Relaxed surfaces of TiO2 (C2/m)

Miller indices refer to the conventional cell with roughly a = 12.2 Å, b = 3.8 Å, c = 6.5 Å, beta = 107.0°. A slab's termination, or an adsorbate's site, needn't be the most stable one. Unless it was free, the lattice is the bulk crystal's, which may come from another functional.

A (51-1) slab (48 O and 24 Ti atoms), relaxed in r2SCAN:
72
Lattice="7.5491 0 0 -1.3841 9.286 0 0 0 26.5945" pbc="T T F"
O 5.303 1.432 7.242
O 2.309 3.436 7.361
O -0.272 5.737 7.365
Ti 3.972 2.606 7.849
Ti 1.027 4.58 8.034
O -1.212 8.582 7.962
O 4.929 4.033 8.329
Ti 6.125 0.217 8.374
Ti -0.103 7.236 8.492
O 3.628 8.137 8.498
O 1.756 6.113 8.662
O 3.589 1.631 9.276
O 0.028 3.795 9.373
Ti 5.602 4.89 9.776
O 0.924 8.285 9.818
Ti 2.867 7.093 9.881
O -0.809 6.439 9.979
O 6.385 1.061 10.051
O 4.159 5.895 10.192
Ti 2.933 0.632 10.671
O 1.377 1.576 10.708
Ti -0.103 2.554 10.821
O 3.17 8.61 10.953
O 5.639 3.713 11.135
O 1.713 6.329 11.383
Ti 0.024 7.462 11.647
O 5.892 8.275 11.813
Ti 5.918 0.101 11.915
O 3.978 1.523 12.039
O 0.677 3.683 12.192
O 0.952 8.872 12.389
O 6.612 1.81 12.562
O 3.306 4.254 12.586
Ti 4.676 3.167 12.731
Ti 1.718 5.192 12.804
O -0.174 6.238 13.007
O 3.703 8.922 13.587
Ti 3.195 0.682 13.79
Ti 0.237 2.707 13.864
O 1.607 1.62 14.009
O 5.85 4.064 14.032
O 2.576 6.287 14.206
O 4.236 2.191 14.403
O 0.934 4.351 14.556
Ti 6.544 5.773 14.68
O 5.186 6.885 14.781
Ti 3.505 7.698 14.947
O 1.816 8.83 15.212
O 6.823 2.161 15.459
O 0.359 6.55 15.642
Ti 5.016 3.32 15.774
O 3.536 4.298 15.887
Ti 1.98 5.241 15.924
O -0.631 9.265 16.402
O 6.077 4.813 16.543
O 4.338 8.721 16.616
Ti 0.661 8.067 16.714
Ti 6.86 0.984 16.818
O 2.605 6.875 16.776
O 4.885 2.079 17.221
O 1.324 4.243 17.318
O 1.773 9.047 17.932
O -0.099 7.022 18.096
Ti 3.632 7.924 18.102
Ti 6.337 5.656 18.22
O -0.016 1.841 18.266
Ti 3.886 1.293 18.56
O 4.741 6.578 18.633
Ti 0.941 3.267 18.746
O 5.185 0.137 19.23
O 2.604 2.437 19.234
O -0.391 4.441 19.352

A (30-1) slab (48 O and 24 Ti atoms), relaxed in r2SCAN:
72
Lattice="3.7333 0 0 0 19.89 0 0 0 26.6507" pbc="T T F"
O 0 2.486 7.327
O 1.867 17.342 7.598
O 1.867 4.488 7.734
Ti 0 17.781 7.851
O 0 19.487 7.983
Ti 0 4.264 8.096
Ti 0 1.408 8.69
O 0 6.178 8.802
O 1.867 8.431 9.056
O 1.867 1.164 9.196
O 1.867 14.863 9.289
Ti 0 7.756 9.429
O 0 16.94 9.515
O 0 3.284 9.686
O 1.867 12.025 9.853
O 0 9.911 10.003
Ti 1.867 10.25 9.975
Ti 1.867 16.621 10.036
Ti 1.867 13.735 10.648
O 1.867 18.497 10.587
O 0 0.893 10.891
Ti 1.867 0.313 10.957
O 0 13.586 11.202
O 0 7.581 11.283
Ti 0 3.051 11.539
O 1.867 15.761 11.609
O 1.867 9.658 11.744
O 1.867 2.611 11.82
O 0 4.791 11.996
Ti 0 9.476 12.264
Ti 0 6.412 12.797
O 0 11.214 12.831
O 1.867 0.207 12.946
O 1.867 13.446 12.9
Ti 0 12.976 13.094
O 1.867 6.37 13.21
O 0 2.295 13.44
Ti 1.867 15.58 13.557
O 0 8.459 13.705
O 0 15.11 13.751
O 1.867 17.341 13.82
Ti 1.867 2.254 13.854
Ti 1.867 19.08 14.387
O 1.867 3.875 14.655
O 0 6.055 14.831
O 0 18.898 14.906
O 0 12.795 15.042
Ti 1.867 5.615 15.112
O 1.867 1.084 15.368
O 1.867 14.969 15.449
Ti 0 8.353 15.694
O 1.867 7.772 15.76
Ti 0 14.82 16.003
O 0 10.059 16.064
Ti 0 11.935 16.615
O 1.867 18.644 16.648
Ti 0 18.306 16.676
O 0 16.53 16.798
O 1.867 5.381 16.965
O 1.867 11.615 17.135
Ti 1.867 0.91 17.222
O 0 13.692 17.362
O 0 7.502 17.455
O 0 0.234 17.595
O 1.867 2.487 17.849
Ti 1.867 7.257 17.961
Ti 1.867 4.401 18.555
O 1.867 9.068 18.668
Ti 1.867 10.775 18.799
O 0 4.178 18.917
O 0 11.214 19.053
O 1.867 6.179 19.323
